Relaxed structures: Fd-3m SrPd2(111) on I4/mcm Ni2B(110)

4 cells of SrPd2(111) on 7 of Ni2B(110), with [1-10] along [3-3-1]; the film is strained by +0.2% and −4.0% in the plane and +2.0% along its normal. The learned potential PET-MAD placed the film on the substrate, for up to three pairs of terminations. DFT then relaxed up to 6 Å on each side of the interface, with the rest of the substrate held and the rest of the film rigid, and the same atoms of each slab alone.

The interface (56 B, 112 Ni, 48 Pd and 24 Sr atoms), relaxed in r2SCAN+rVV10:
240
Lattice="-10.0262 3.593 0 1.6322 -10.7789 0 0 0 40.32" pbc="T T F"
Ni -1.833 -8.688 6.595
Ni -3.844 -7.478 6.595
Ni 0.22 -7.478 6.595
Ni -7.795 -5.095 6.595
Ni -3.732 -5.095 6.595
Ni 0.332 -5.095 6.595
Ni -5.743 -3.885 6.595
Ni -1.679 -3.885 6.595
Ni -5.63 -1.502 6.595
Ni -1.567 -1.502 6.595
Ni -7.641 -0.292 6.595
Ni -3.577 -0.292 6.595
Ni -7.529 2.091 6.595
Ni -9.54 3.301 6.595
Ni 0.144 -9.88 7.532
Ni -5.818 -6.287 7.532
Ni -1.754 -6.287 7.532
Ni -7.717 -2.694 7.532
Ni -3.653 -2.694 7.532
Ni -9.616 0.899 7.532
Ni -5.552 0.899 7.532
B -4.872 -8.083 8.195
B -0.808 -8.083 8.195
B -7.853 -6.285 8.194
B -3.789 -6.285 8.194
B 0.274 -6.285 8.194
B -6.77 -4.49 8.195
B -2.707 -4.49 8.195
B -5.688 -2.692 8.194
B -1.624 -2.693 8.194
B -8.669 -0.897 8.195
B -4.605 -0.897 8.195
B -0.541 -0.897 8.195
B -7.587 0.901 8.194
B -3.523 0.9 8.194
Ni -2.84 -8.082 8.799
Ni 1.224 -8.082 8.799
Ni -4.738 -4.489 8.799
Ni -0.674 -4.489 8.799
Ni -6.637 -0.896 8.799
Ni -2.573 -0.896 8.799
Ni -8.535 2.697 8.799
Ni 1.145 -10.483 9.931
Ni -0.862 -9.275 9.929
Ni -4.817 -6.89 9.931
Ni -0.753 -6.89 9.931
Ni -6.824 -5.682 9.929
Ni -2.76 -5.682 9.929
Ni -6.716 -3.297 9.931
Ni -2.652 -3.297 9.931
Ni -8.723 -2.089 9.929
Ni -4.659 -2.089 9.929
Ni -0.595 -2.089 9.929
Ni -8.614 0.296 9.931
Ni -4.55 0.296 9.931
Ni -6.558 1.504 9.929
Ni -2.84 -8.084 11.105
Ni 1.224 -8.084 11.105
Ni -4.738 -4.491 11.105
Ni -0.674 -4.491 11.105
Ni -6.637 -0.898 11.105
Ni -2.573 -0.898 11.105
Ni -8.536 2.695 11.105
B -4.871 -8.084 11.673
B -0.808 -8.084 11.673
B -7.853 -6.288 11.673
B -3.789 -6.288 11.673
B 0.275 -6.288 11.673
B -6.77 -4.491 11.673
B -2.706 -4.491 11.673
B -5.688 -2.695 11.673
B -1.624 -2.695 11.673
B -8.669 -0.898 11.673
B -4.605 -0.898 11.673
B -0.541 -0.898 11.673
B -7.586 0.898 11.673
B -3.522 0.898 11.673
Ni 0.142 -9.881 12.242
Ni -5.821 -6.288 12.242
Ni -1.757 -6.288 12.242
Ni -7.719 -2.695 12.242
Ni -3.656 -2.695 12.242
Ni 0.408 -2.695 12.242
Ni -5.554 0.898 12.242
Ni -1.836 -8.689 13.414
Ni -3.844 -7.479 13.414
Ni 0.22 -7.479 13.414
Ni -7.798 -5.096 13.414
Ni -3.735 -5.096 13.414
Ni 0.329 -5.096 13.414
Ni -5.742 -3.886 13.414
Ni -1.678 -3.886 13.414
Ni -5.633 -1.503 13.414
Ni -1.569 -1.503 13.414
Ni -7.641 -0.293 13.414
Ni -3.577 -0.293 13.414
Ni -7.532 2.09 13.414
Ni -9.539 3.3 13.414
Ni 0.15 -9.875 14.586
Ni -5.83 -6.283 14.585
Ni -1.748 -6.296 14.58
Ni -7.716 -2.698 14.591
Ni -3.664 -2.704 14.574
Ni -9.616 0.904 14.58
Ni -5.554 0.899 14.572
B -4.879 -8.081 15.139
B -2.717 -4.523 15.149
B -1.626 -2.694 15.134
B -4.607 -0.9 15.139
B -3.511 0.913 15.15
B -0.805 -8.095 15.161
B -7.854 -6.288 15.177
B -3.79 -6.279 15.155
B 0.296 -6.282 15.158
B -6.768 -4.486 15.182
B -5.701 -2.712 15.164
B -8.665 -0.898 15.161
B -0.535 -0.88 15.162
B -7.586 0.9 15.151
Ni -2.845 -8.078 15.723
Ni -8.791 -4.494 15.742
Ni -4.747 -4.493 15.749
Ni -0.669 -4.496 15.712
Ni -6.636 -0.899 15.727
Ni -2.576 -0.896 15.707
Ni -8.543 2.7 15.747
Ni -2.656 -3.32 16.83
Ni 1.146 -10.488 16.932
Ni -0.873 -9.27 16.902
Ni -4.855 -6.9 16.869
Ni -0.722 -6.89 16.865
Ni -6.83 -5.681 16.933
Ni -2.781 -5.701 16.896
Ni -8.696 -2.072 16.921
Ni -4.659 -2.09 16.859
Ni -0.614 -2.091 16.859
Ni -8.615 0.31 16.883
Ni -4.557 0.305 16.853
Ni -6.547 1.519 16.858
Ni -6.691 -3.299 16.954
Ni -0.646 -4.501 18.049
Ni -2.82 -8.108 18.078
Ni -4.707 -4.6 18.13
Ni -8.742 -4.465 18.117
Ni -2.609 -0.918 18.064
Ni -6.629 -0.828 18.089
Ni -8.574 2.722 18.138
B -4.631 -0.885 18.548
B -7.547 0.966 18.53
B -0.727 -8.025 18.619
B -3.883 -6.447 18.57
B 0.297 -6.315 18.643
B -2.608 -4.429 18.587
B -1.659 -2.73 18.59
B -0.661 -0.997 18.631
B -4.898 -8.083 18.666
B -7.843 -6.255 18.705
B -6.724 -4.507 18.692
B -5.636 -2.569 18.66
B -8.63 -0.816 18.686
B -3.588 0.812 18.654
Ni 0.087 -9.863 19.093
Ni -1.769 -6.265 19.059
Ni -3.635 -2.758 19.073
Ni 0.339 -2.708 19.122
Ni -7.665 -2.607 19.166
Ni -5.551 0.933 19.187
Ni -5.855 -6.305 19.303
Pd -1.661 -8.591 20.503
Pd 0.263 -5.188 20.526
Pd -5.558 -3.736 20.54
Pd -0.022 -0.413 20.597
Sr -8.383 -4.504 21.156
Sr -3.644 -0.84 21.189
Sr -7.913 1.091 21.222
Sr -3.302 -5.897 21.259
Pd -0.576 -6.953 22.774
Pd -0.098 -9.736 22.853
Pd -0.909 -4.274 22.896
Pd -5.958 -2.481 22.925
Pd -8.417 -1.578 22.934
Pd -1.201 -1.635 22.894
Pd -2.59 -8.781 23.004
Pd -5.598 -5.152 22.989
Pd -3.436 -3.365 22.977
Pd -7.555 -7.003 23.064
Pd -5.021 -7.835 23.175
Pd -6.16 0.181 23.204
Sr -2.957 -6.059 24.637
Sr -8.049 -4.254 24.575
Sr -3.735 -0.697 24.643
Sr -8.842 1.089 24.595
Pd -1.018 -8.446 25.212
Pd -1.856 -3.066 25.24
Pd -6.062 -6.611 25.319
Pd -6.902 -1.316 25.292
Sr 0.079 -5.438 25.788
Sr -4.946 -3.645 25.788
Sr -0.711 -0.053 25.809
Sr -5.743 1.735 25.882
Pd 0.49 -8.133 27.541
Pd -2.016 -7.232 27.541
Pd -4.523 -6.337 27.541
Pd -7.029 -5.436 27.541
Pd -2.424 -4.538 27.541
Pd -7.437 -2.741 27.541
Pd -0.326 -2.744 27.541
Pd -2.832 -1.843 27.541
Pd -5.339 -0.947 27.541
Pd -7.845 -0.047 27.541
Pd -3.24 0.852 27.541
Pd -8.254 2.648 27.541
Sr 0.081 -5.433 29.23
Sr -4.933 -3.637 29.23
Sr -0.736 -0.044 29.23
Sr -5.749 1.753 29.23
Pd -2.987 -6.01 29.828
Pd -8 -4.213 29.828
Pd -3.803 -0.621 29.828
Pd -8.816 1.176 29.828
Sr -1.046 -8.39 30.398
Sr -6.059 -6.594 30.398
Sr -1.862 -3.001 30.398
Sr -6.875 -1.204 30.398
Pd -3.556 -7.505 32.106
Pd -8.569 -5.709 32.106
Pd -1.443 -5.693 32.12
Pd -3.964 -4.791 32.122
Pd -6.456 -3.897 32.12
Pd -8.977 -2.994 32.122
Pd -4.372 -2.116 32.106
Pd -9.385 -0.319 32.106
Pd -2.259 -0.304 32.12
Pd -4.78 0.599 32.122
Pd -7.272 1.493 32.12
Pd -9.793 2.395 32.122
Sr -1.041 -8.394 33.778
Sr -6.054 -6.598 33.778
Sr -1.857 -3.005 33.778
Sr -6.87 -1.208 33.778

The strained slab of Fd-3m SrPd2(111) alone (48 Pd and 24 Sr atoms), relaxed in r2SCAN+rVV10:
72
Lattice="-10.0262 3.593 0 1.6322 -10.7789 0 0 0 26.88" pbc="T T F"
Pd -0.769 -8.411 6.941
Pd -4.836 -3.64 6.939
Pd 0.01 -5.71 6.961
Pd -0.869 0.067 6.958
Sr -7.838 -4.296 7.078
Sr -2.992 -6.147 7.163
Sr -3.827 -0.611 7.18
Sr -8.991 1.022 7.232
Pd -2.591 -8.78 9.064
Pd -5.085 -7.89 9.111
Pd -7.571 -6.982 9.076
Pd -5.476 -5.188 9.086
Pd -0.889 -4.273 9.106
Pd -3.373 -3.361 9.14
Pd -5.897 -2.451 9.104
Pd -8.397 -1.559 9.084
Pd -1.291 -1.586 9.101
Pd -6.324 0.238 9.103
Pd -0.492 -6.975 9.234
Pd -0.075 -9.673 9.255
Sr -2.996 -6.069 10.739
Sr -7.991 -4.264 10.716
Sr -3.811 -0.671 10.749
Sr -8.821 1.124 10.744
Pd -6.061 -6.633 11.387
Pd -1.859 -3.05 11.407
Pd -6.877 -1.262 11.393
Pd -1.07 -8.445 11.45
Sr -4.931 -3.64 11.95
Sr 0.084 -5.433 11.964
Sr -0.724 -0.048 11.975
Sr -5.757 1.751 11.952
Pd 0.485 -8.123 13.684
Pd -2.021 -7.222 13.684
Pd -4.528 -6.326 13.684
Pd -7.034 -5.425 13.684
Pd -2.429 -4.527 13.684
Pd -7.443 -2.731 13.684
Pd -0.331 -2.733 13.684
Pd -2.837 -1.833 13.684
Pd -5.344 -0.937 13.684
Pd -7.85 -0.036 13.684
Pd -3.246 0.862 13.684
Pd -8.259 2.659 13.684
Sr 0.075 -5.423 15.373
Sr -4.938 -3.626 15.373
Sr -0.741 -0.033 15.373
Sr -5.754 1.763 15.373
Pd -2.992 -5.999 15.971
Pd -8.005 -4.203 15.971
Pd -3.808 -0.61 15.971
Pd -8.821 1.186 15.971
Sr -1.051 -8.38 16.541
Sr -6.065 -6.583 16.541
Sr -1.867 -2.99 16.541
Sr -6.881 -1.194 16.541
Pd -3.561 -7.495 18.249
Pd -8.574 -5.698 18.249
Pd -4.377 -2.105 18.249
Pd -9.39 -0.309 18.249
Pd -1.448 -5.683 18.263
Pd -3.969 -4.78 18.265
Pd -6.461 -3.886 18.263
Pd -8.982 -2.984 18.265
Pd -2.264 -0.293 18.263
Pd -4.785 0.609 18.265
Pd -7.277 1.503 18.263
Pd -9.798 2.406 18.265
Sr -1.046 -8.384 19.921
Sr -6.059 -6.587 19.921
Sr -1.862 -2.994 19.921
Sr -6.875 -1.198 19.921

The interface (56 B, 112 Ni, 48 Pd and 24 Sr atoms), relaxed in r2SCAN+rVV10:
240
Lattice="-10.0262 3.593 0 1.6322 -10.7789 0 0 0 40.96" pbc="T T F"
Ni -2.842 -8.088 6.79
Ni 1.222 -8.088 6.79
Ni -4.74 -4.495 6.79
Ni -0.676 -4.495 6.79
Ni -6.639 -0.902 6.79
Ni -2.575 -0.902 6.79
Ni -8.537 2.691 6.79
B -4.876 -8.095 7.287
B -0.812 -8.095 7.287
B -7.848 -6.281 7.288
B -3.785 -6.281 7.288
B 0.279 -6.281 7.288
B -6.775 -4.502 7.287
B -2.711 -4.502 7.287
B -5.683 -2.688 7.288
B -1.619 -2.688 7.288
B -8.673 -0.909 7.287
B -4.609 -0.909 7.287
B -0.546 -0.909 7.287
B -7.582 0.905 7.288
B -3.518 0.905 7.288
Ni 0.143 -9.886 7.775
Ni -5.819 -6.293 7.775
Ni -1.755 -6.293 7.775
Ni -7.718 -2.7 7.775
Ni -3.654 -2.7 7.775
Ni -9.616 0.893 7.775
Ni -5.553 0.893 7.775
Ni -1.836 -8.691 9.03
Ni -3.847 -7.48 9.021
Ni 0.216 -7.48 9.021
Ni -7.799 -5.098 9.03
Ni -3.735 -5.098 9.03
Ni 0.329 -5.098 9.03
Ni -5.746 -3.887 9.021
Ni -1.682 -3.887 9.021
Ni -5.633 -1.505 9.03
Ni -1.57 -1.505 9.03
Ni -7.645 -0.294 9.021
Ni -3.581 -0.294 9.021
Ni -7.532 2.088 9.03
Ni -9.543 3.299 9.021
Ni 0.142 -9.88 10.166
Ni -5.821 -6.287 10.166
Ni -1.757 -6.287 10.166
Ni -7.719 -2.695 10.166
Ni -3.655 -2.695 10.166
Ni 0.408 -2.695 10.166
Ni -5.554 0.898 10.166
B -4.871 -8.084 10.748
B -0.808 -8.084 10.748
B -7.854 -6.29 10.748
B -3.791 -6.29 10.748
B 0.273 -6.29 10.748
B -6.77 -4.491 10.748
B -2.706 -4.491 10.748
B -5.689 -2.697 10.748
B -1.626 -2.697 10.748
B -8.669 -0.898 10.748
B -4.605 -0.898 10.748
B -0.541 -0.898 10.748
B -7.588 0.896 10.748
B -3.524 0.896 10.748
Ni -2.84 -8.084 11.31
Ni 1.224 -8.084 11.31
Ni -4.738 -4.491 11.31
Ni -0.674 -4.491 11.31
Ni -6.637 -0.898 11.31
Ni -2.573 -0.898 11.31
Ni -8.536 2.695 11.31
Ni 1.145 -10.486 12.482
Ni -0.862 -9.276 12.482
Ni -4.817 -6.893 12.482
Ni -0.753 -6.893 12.482
Ni -6.825 -5.683 12.482
Ni -2.761 -5.683 12.482
Ni -6.716 -3.3 12.482
Ni -2.652 -3.3 12.482
Ni -8.723 -2.09 12.482
Ni -4.66 -2.09 12.482
Ni -0.596 -2.09 12.482
Ni -8.614 0.293 12.482
Ni -4.551 0.293 12.482
Ni -6.558 1.503 12.482
Ni -2.84 -8.084 13.654
Ni 1.224 -8.084 13.654
Ni -4.738 -4.491 13.654
Ni -0.674 -4.491 13.654
Ni -6.637 -0.898 13.654
Ni -2.573 -0.898 13.654
Ni -8.536 2.695 13.654
B -4.871 -8.084 14.223
B -0.808 -8.084 14.223
B -7.853 -6.288 14.223
B -3.789 -6.288 14.223
B 0.275 -6.288 14.223
B -6.77 -4.491 14.223
B -2.706 -4.491 14.223
B -5.688 -2.695 14.223
B -1.624 -2.695 14.223
B -8.669 -0.898 14.223
B -4.605 -0.898 14.223
B -0.541 -0.898 14.223
B -7.586 0.898 14.223
B -3.522 0.898 14.223
Ni 0.14 -9.88 14.768
Ni -5.82 -6.288 14.773
Ni -1.757 -6.288 14.778
Ni -7.72 -2.694 14.78
Ni -3.656 -2.695 14.774
Ni -9.615 0.897 14.776
Ni -5.555 0.899 14.782
Ni -1.846 -8.683 15.964
Ni -3.846 -7.478 15.983
Ni 0.219 -7.486 15.964
Ni -7.802 -5.093 15.967
Ni -3.735 -5.093 15.961
Ni 0.331 -5.098 15.969
Ni -5.741 -3.884 15.968
Ni -1.672 -3.891 15.963
Ni -5.64 -1.505 15.963
Ni -1.569 -1.492 15.951
Ni -7.638 -0.292 15.976
Ni -3.578 -0.292 15.971
Ni -7.526 2.086 15.971
Ni -9.527 3.297 15.956
Ni 0.153 -9.872 17.079
Ni -5.843 -6.268 17.096
Ni -1.761 -6.316 17.109
Ni -7.731 -2.683 17.117
Ni -3.644 -2.712 17.101
Ni -9.606 0.906 17.105
Ni -5.543 0.895 17.122
B -1.58 -2.666 17.631
B -4.881 -8.119 17.695
B -0.834 -8.08 17.721
B -7.866 -6.314 17.7
B -3.761 -6.254 17.693
B 0.233 -6.325 17.68
B -6.76 -4.479 17.67
B -2.724 -4.535 17.703
B -5.685 -2.686 17.726
B -8.65 -0.886 17.699
B -4.629 -0.944 17.659
B -0.516 -0.878 17.695
B -7.562 0.907 17.739
B -3.51 0.945 17.683
Ni 1.216 -8.078 18.339
Ni -0.674 -4.505 18.312
Ni -2.567 -0.896 18.298
Ni -2.854 -8.088 18.435
Ni -4.744 -4.478 18.373
Ni -6.633 -0.893 18.387
Ni -8.529 2.698 18.364
Ni -4.888 -6.837 19.218
Ni -0.82 -9.311 19.314
Ni -6.888 -5.626 19.346
Ni -6.744 -3.31 19.328
Ni -2.567 -3.287 19.273
Ni -8.806 -2.104 19.325
Ni -4.621 -2.082 19.343
Ni -0.603 -2.07 19.343
Ni -4.516 0.237 19.293
Ni -8.629 0.303 19.338
Ni 1.134 -10.479 19.365
Ni -0.728 -6.933 19.424
Ni -2.734 -5.722 19.371
Ni -6.527 1.532 19.394
Pd 1.142 -8.296 20.922
Pd -0.516 -4.19 20.862
Pd -2.449 -1.076 20.864
Pd -4.006 -7.118 21.375
Sr -4 -4.097 21.505
Sr -7.153 -1.335 21.474
Sr -8.703 2.899 21.498
Sr -2.168 -9.243 21.765
Pd -0.974 -2.296 23.02
Pd 0.367 -10.32 23.154
Pd -7.573 -4.874 23.326
Pd -0.057 -7.596 23.378
Pd -0.502 -4.944 23.405
Pd -3.419 -1.3 23.392
Pd -8.472 0.487 23.537
Pd -2.574 -6.681 23.553
Pd -5.141 -5.848 23.558
Pd -6.345 2.265 23.567
Pd -5.548 -3.039 23.665
Pd -5.832 -0.344 23.737
Sr -2.956 -3.967 24.973
Sr -8.073 -2.217 24.996
Sr -8.919 3.192 24.993
Sr -2.125 -9.384 25.141
Pd -1.857 -0.992 25.636
Pd -1.031 -6.376 25.756
Pd -6.131 -4.61 25.776
Pd -6.949 0.847 25.823
Sr 0.901 -8.755 26.249
Sr -4.152 -6.946 26.304
Sr 0.047 -3.368 26.273
Sr -4.955 -1.593 26.37
Pd -1.638 -7.849 28.021
Pd -6.652 -6.052 28.021
Pd 0.46 -6.054 28.021
Pd -2.046 -5.154 28.021
Pd -4.553 -4.258 28.021
Pd -7.059 -3.357 28.021
Pd -2.455 -2.459 28.021
Pd -7.468 -0.663 28.021
Pd -0.356 -0.665 28.021
Pd -2.862 0.236 28.021
Pd -5.369 1.132 28.021
Pd -7.875 2.032 28.021
Sr 0.866 -8.744 29.71
Sr -4.147 -6.947 29.71
Sr 0.05 -3.354 29.71
Sr -4.963 -1.558 29.71
Pd -2.201 -9.321 30.308
Pd -7.214 -7.524 30.308
Pd -3.017 -3.931 30.308
Pd -8.03 -2.135 30.308
Sr -1.077 -6.311 30.878
Sr -6.09 -4.515 30.878
Sr -1.893 -0.922 30.878
Sr -6.906 0.874 30.878
Pd -0.657 -9.004 32.6
Pd -3.178 -8.101 32.602
Pd -5.67 -7.207 32.6
Pd -8.191 -6.305 32.602
Pd -3.586 -5.427 32.587
Pd -8.599 -3.63 32.587
Pd -1.473 -3.614 32.6
Pd -3.994 -2.712 32.602
Pd -6.486 -1.818 32.6
Pd -9.007 -0.915 32.602
Pd -4.402 -0.037 32.587
Pd -9.415 1.759 32.587
Sr -1.071 -6.316 34.258
Sr -6.084 -4.519 34.258
Sr -1.887 -0.926 34.258
Sr -6.9 0.87 34.258

The interface (56 B, 112 Ni, 48 Pd and 24 Sr atoms), relaxed in r2SCAN+rVV10:
240
Lattice="-10.0262 3.593 0 1.6322 -10.7789 0 0 0 40.96" pbc="T T F"
Ni -1.833 -8.688 6.583
Ni -3.844 -7.478 6.583
Ni 0.22 -7.478 6.583
Ni -7.795 -5.095 6.583
Ni -3.732 -5.095 6.583
Ni 0.332 -5.095 6.583
Ni -5.743 -3.885 6.583
Ni -1.679 -3.885 6.583
Ni -5.63 -1.502 6.583
Ni -1.567 -1.502 6.583
Ni -7.641 -0.292 6.583
Ni -3.577 -0.292 6.583
Ni -7.529 2.091 6.583
Ni -9.54 3.301 6.583
Ni 0.144 -9.88 7.52
Ni -5.818 -6.287 7.52
Ni -1.754 -6.287 7.52
Ni -7.717 -2.694 7.52
Ni -3.653 -2.694 7.52
Ni -9.616 0.899 7.52
Ni -5.552 0.899 7.52
B -4.872 -8.083 8.183
B -0.808 -8.083 8.183
B -7.853 -6.285 8.182
B -3.789 -6.285 8.182
B 0.274 -6.285 8.182
B -6.77 -4.49 8.183
B -2.707 -4.49 8.183
B -5.688 -2.692 8.182
B -1.624 -2.693 8.182
B -8.669 -0.897 8.183
B -4.605 -0.897 8.183
B -0.541 -0.897 8.183
B -7.587 0.901 8.182
B -3.523 0.9 8.182
Ni -2.84 -8.082 8.787
Ni 1.224 -8.082 8.787
Ni -4.738 -4.489 8.787
Ni -0.674 -4.489 8.787
Ni -6.637 -0.896 8.787
Ni -2.573 -0.896 8.787
Ni -8.535 2.697 8.787
Ni 1.145 -10.483 9.919
Ni -0.862 -9.275 9.917
Ni -4.817 -6.89 9.919
Ni -0.753 -6.89 9.919
Ni -6.824 -5.682 9.917
Ni -2.76 -5.682 9.917
Ni -6.716 -3.297 9.919
Ni -2.652 -3.297 9.919
Ni -8.723 -2.089 9.917
Ni -4.659 -2.089 9.917
Ni -0.595 -2.089 9.917
Ni -8.614 0.296 9.919
Ni -4.55 0.296 9.919
Ni -6.558 1.504 9.917
Ni -2.84 -8.084 11.093
Ni 1.224 -8.084 11.093
Ni -4.738 -4.491 11.093
Ni -0.674 -4.491 11.093
Ni -6.637 -0.898 11.093
Ni -2.573 -0.898 11.093
Ni -8.536 2.695 11.093
B -4.871 -8.084 11.661
B -0.808 -8.084 11.661
B -7.853 -6.288 11.661
B -3.789 -6.288 11.661
B 0.275 -6.288 11.661
B -6.77 -4.491 11.661
B -2.706 -4.491 11.661
B -5.688 -2.695 11.661
B -1.624 -2.695 11.661
B -8.669 -0.898 11.661
B -4.605 -0.898 11.661
B -0.541 -0.898 11.661
B -7.586 0.898 11.661
B -3.522 0.898 11.661
Ni 0.142 -9.881 12.23
Ni -5.821 -6.288 12.23
Ni -1.757 -6.288 12.23
Ni -7.719 -2.695 12.23
Ni -3.656 -2.695 12.23
Ni 0.408 -2.695 12.23
Ni -5.554 0.898 12.23
Ni -1.836 -8.689 13.402
Ni -3.844 -7.479 13.402
Ni 0.22 -7.479 13.402
Ni -7.798 -5.096 13.402
Ni -3.735 -5.096 13.402
Ni 0.329 -5.096 13.402
Ni -5.742 -3.886 13.402
Ni -1.678 -3.886 13.402
Ni -5.633 -1.503 13.402
Ni -1.569 -1.503 13.402
Ni -7.641 -0.293 13.402
Ni -3.577 -0.293 13.402
Ni -7.532 2.09 13.402
Ni -9.539 3.3 13.402
Ni 0.145 -9.877 14.569
Ni -5.821 -6.286 14.572
Ni -1.756 -6.289 14.57
Ni -7.722 -2.699 14.568
Ni -3.655 -2.701 14.561
Ni 0.408 -2.694 14.566
Ni -5.554 0.904 14.562
B -0.813 -8.089 15.148
B 0.28 -6.281 15.15
B -6.767 -4.49 15.149
B -5.694 -2.704 15.141
B -1.621 -2.7 15.135
B -8.675 -0.911 15.147
B -4.606 -0.9 15.127
B -0.535 -0.886 15.147
B -7.586 0.906 15.136
B -3.515 0.909 15.143
B -4.872 -8.073 15.15
B -7.854 -6.29 15.151
B -3.788 -6.286 15.159
B -2.707 -4.506 15.15
Ni -2.846 -8.079 15.723
Ni 1.224 -8.084 15.724
Ni -4.734 -4.494 15.723
Ni -0.672 -4.495 15.727
Ni -6.641 -0.896 15.703
Ni -2.571 -0.9 15.704
Ni -8.539 2.7 15.727
Ni -4.661 -2.089 16.838
Ni -4.553 0.292 16.837
Ni 1.148 -10.48 16.896
Ni -0.875 -9.262 16.887
Ni -4.816 -6.891 16.905
Ni -0.761 -6.888 16.867
Ni -6.817 -5.684 16.88
Ni -2.768 -5.683 16.908
Ni -6.708 -3.311 16.882
Ni -2.633 -3.31 16.852
Ni -8.727 -2.089 16.901
Ni -0.593 -2.087 16.86
Ni -8.618 0.295 16.857
Ni -6.577 1.514 16.859
Ni -2.829 -8.09 18.101
Ni -8.794 -4.49 18.092
Ni -4.73 -4.507 18.101
Ni -0.643 -4.506 18.117
Ni -6.64 -0.937 18.058
Ni -2.559 -0.865 18.061
Ni -8.555 2.711 18.115
B -4.902 -8.107 18.628
B -0.795 -8.027 18.638
B 0.244 -6.359 18.612
B -7.828 -6.226 18.615
B -6.759 -4.52 18.647
B -2.653 -4.444 18.629
B -5.662 -2.668 18.608
B -1.598 -2.7 18.619
B -4.602 -0.895 18.593
B -0.594 -0.948 18.596
B -8.601 -0.827 18.601
B -3.563 0.836 18.613
B -7.615 0.895 18.619
B -3.799 -6.317 18.684
Ni -3.624 -2.654 18.998
Ni -5.596 0.857 19.01
Ni 0.11 -9.851 19.098
Ni -1.781 -6.267 19.141
Ni -7.7 -2.709 19.103
Ni 0.405 -2.688 19.124
Ni -5.813 -6.301 19.164
Sr -3.052 -8.476 21.187
Sr -4.573 -4.039 21.19
Sr 0.539 -5.189 21.266
Sr -9.806 3.412 21.275
Pd -0.87 -9.853 23.147
Pd -6.755 -2.673 23.143
Pd -4.636 -0.877 23.14
Pd -5.869 -8.078 23.203
Pd 1.196 -8.069 23.16
Pd -1.274 -7.131 23.232
Pd -6.346 -5.414 23.225
Pd -1.754 -4.439 23.213
Pd 0.378 -2.675 23.2
Pd -2.126 -1.774 23.155
Pd -7.134 0.01 23.163
Pd -3.82 -6.268 23.252
Sr 1.592 -10.755 24.796
Sr 0.806 -5.36 24.796
Sr -4.237 -3.532 24.759
Sr -5.031 1.791 24.758
Pd -3.1 -0.555 25.436
Pd -2.273 -5.933 25.48
Pd -7.3 -4.138 25.452
Pd -8.102 1.23 25.457
Sr -0.337 -8.332 26.011
Sr -5.345 -6.536 26.028
Sr -1.16 -2.935 26.011
Sr -6.161 -1.139 25.996
Pd -2.843 -7.416 27.722
Pd -7.856 -5.62 27.722
Pd -0.745 -5.622 27.722
Pd -3.251 -4.721 27.721
Pd -5.758 -3.825 27.722
Pd -8.264 -2.925 27.721
Pd -3.659 -2.027 27.722
Pd -8.672 -0.23 27.722
Pd -1.561 -0.232 27.722
Pd -4.067 0.668 27.721
Pd -6.574 1.564 27.722
Pd -9.08 2.465 27.721
Sr -0.339 -8.306 29.426
Sr -5.352 -6.51 29.426
Sr -1.155 -2.917 29.426
Sr -6.168 -1.12 29.426
Pd 1.606 -10.69 29.99
Pd -3.407 -8.893 29.99
Pd 0.79 -5.3 29.99
Pd -4.223 -3.504 29.99
Sr -2.282 -5.876 30.643
Sr -7.295 -4.079 30.643
Sr -3.098 -0.486 30.643
Sr -8.111 1.31 30.643
Pd 0.639 -9.468 32.242
Pd -1.877 -8.565 32.245
Pd -4.374 -7.672 32.242
Pd -6.89 -6.768 32.245
Pd -0.177 -4.079 32.242
Pd -2.693 -3.175 32.245
Pd -5.19 -2.282 32.242
Pd -7.706 -1.379 32.245
Pd 0.228 -6.765 32.254
Pd -4.785 -4.968 32.254
Pd -0.588 -1.376 32.254
Pd -5.601 0.421 32.254
Sr -2.281 -5.828 34.197
Sr -7.294 -4.032 34.197
Sr -3.097 -0.439 34.197
Sr -8.11 1.358 34.197
Pd -0.34 -8.261 34.422
Pd -5.353 -6.464 34.422
Pd -1.156 -2.871 34.422
Pd -6.169 -1.075 34.422

The strained slab of Fd-3m SrPd2(111) alone (48 Pd and 24 Sr atoms), relaxed in r2SCAN+rVV10:
72
Lattice="-10.0262 3.593 0 1.6322 -10.7789 0 0 0 26.88" pbc="T T F"
Sr 1.601 -10.728 6.951
Sr -3.412 -8.931 6.951
Sr 0.785 -5.338 6.951
Sr -4.228 -3.542 6.951
Pd -0.903 -9.831 8.636
Pd -5.916 -8.035 8.636
Pd 1.188 -8.042 8.632
Pd -1.31 -7.148 8.618
Pd -3.825 -6.245 8.632
Pd -6.323 -5.352 8.618
Pd -1.719 -4.442 8.636
Pd 0.372 -2.652 8.632
Pd -6.732 -2.645 8.636
Pd -2.126 -1.759 8.618
Pd -4.641 -0.856 8.632
Pd -7.14 0.038 8.618
Sr 1.602 -10.736 10.354
Sr -3.411 -8.939 10.354
Sr 0.786 -5.346 10.354
Sr -4.228 -3.55 10.354
Pd -2.282 -5.932 10.911
Pd -7.295 -4.136 10.911
Pd -3.098 -0.543 10.911
Pd -8.111 1.254 10.911
Sr -0.339 -8.31 11.513
Sr -5.352 -6.513 11.513
Sr -1.155 -2.92 11.513
Sr -6.168 -1.124 11.513
Pd -2.845 -7.405 13.208
Pd -7.858 -5.609 13.208
Pd -0.746 -5.611 13.208
Pd -3.252 -4.71 13.207
Pd -5.759 -3.814 13.208
Pd -8.265 -2.914 13.207
Pd -3.661 -2.016 13.208
Pd -8.674 -0.219 13.208
Pd -1.562 -0.221 13.208
Pd -4.068 0.679 13.207
Pd -6.575 1.575 13.208
Pd -9.081 2.476 13.207
Sr -0.34 -8.295 14.912
Sr -5.353 -6.499 14.912
Sr -1.156 -2.906 14.912
Sr -6.169 -1.109 14.912
Pd 1.605 -10.679 15.476
Pd -3.408 -8.882 15.476
Pd 0.789 -5.29 15.476
Pd -4.224 -3.493 15.476
Sr -2.284 -5.865 16.128
Sr -7.297 -4.069 16.128
Sr -3.1 -0.476 16.128
Sr -8.113 1.321 16.128
Pd 0.637 -9.457 17.727
Pd -1.878 -8.554 17.73
Pd -4.376 -7.661 17.727
Pd -6.891 -6.757 17.73
Pd 0.227 -6.754 17.739
Pd -4.786 -4.958 17.739
Pd -0.179 -4.068 17.727
Pd -2.694 -3.164 17.73
Pd -5.192 -2.271 17.727
Pd -7.707 -1.368 17.73
Pd -0.589 -1.365 17.739
Pd -5.602 0.432 17.739
Sr -2.282 -5.817 19.683
Sr -7.296 -4.021 19.683
Sr -3.099 -0.428 19.683
Sr -8.112 1.368 19.683
Pd -0.341 -8.25 19.908
Pd -5.354 -6.454 19.908
Pd -1.157 -2.861 19.908
Pd -6.17 -1.064 19.908
